Relaxed structures: Im-3m Fe(110) on P42/mnm MgF2(100)

10 cells of Fe(110) on 4 of MgF2(100), with [001] along [01-1]; the film is strained by +0.4% and −4.0% in the plane and +2.0% along its normal. The learned potential PET-MAD placed the film on the substrate, for up to three pairs of terminations. DFT then relaxed up to 6 Å on each side of the interface, with the rest of the substrate held and the rest of the film rigid, and the same atoms of each slab alone.

The strained slab of Im-3m Fe(110) alone (Fe60), relaxed in r2SCAN+rVV10:
60
Lattice="3.0267 4.5863 0 -9.08 4.5863 0 0 0 24" pbc="T T F"
Fe -0.639 1.429 6.862
Fe -6.389 3.722 6.862
Fe -3.968 3.722 6.862
Fe -1.547 3.722 6.862
Fe 0.875 3.722 6.862
Fe -7.298 6.015 6.862
Fe -4.876 6.015 6.862
Fe -2.455 6.015 6.862
Fe -0.033 6.015 6.862
Fe -5.784 8.308 6.862
Fe -4.725 2.575 8.906
Fe -2.304 2.575 8.906
Fe 0.118 2.575 8.906
Fe -8.054 4.868 8.906
Fe -5.633 4.868 8.906
Fe -3.212 4.868 8.906
Fe -0.79 4.868 8.906
Fe 1.631 4.868 8.906
Fe -6.541 7.162 8.906
Fe -4.12 7.162 8.906
Fe -0.639 1.429 10.963
Fe -6.389 3.722 10.963
Fe -3.968 3.722 10.963
Fe -1.547 3.722 10.963
Fe 0.875 3.722 10.963
Fe -7.298 6.015 10.963
Fe -4.876 6.015 10.963
Fe -2.455 6.015 10.963
Fe -0.033 6.015 10.963
Fe -5.784 8.308 10.963
Fe -4.725 2.575 13.03
Fe -2.304 2.575 13.03
Fe 0.118 2.575 13.03
Fe -8.054 4.868 13.03
Fe -5.633 4.868 13.03
Fe -3.212 4.868 13.03
Fe -0.79 4.868 13.03
Fe 1.631 4.868 13.03
Fe -6.541 7.162 13.03
Fe -4.12 7.162 13.03
Fe -0.639 1.429 15.089
Fe -6.389 3.722 15.089
Fe -3.968 3.722 15.089
Fe -1.547 3.722 15.089
Fe 0.875 3.722 15.089
Fe -7.298 6.015 15.089
Fe -4.876 6.015 15.089
Fe -2.455 6.015 15.089
Fe -0.033 6.015 15.089
Fe -5.784 8.308 15.089
Fe -4.725 2.575 17.148
Fe -2.304 2.575 17.148
Fe 0.118 2.575 17.148
Fe -8.054 4.868 17.148
Fe -5.633 4.868 17.148
Fe -3.212 4.868 17.148
Fe -0.79 4.868 17.148
Fe 1.631 4.868 17.148
Fe -6.541 7.162 17.148
Fe -4.12 7.162 17.148
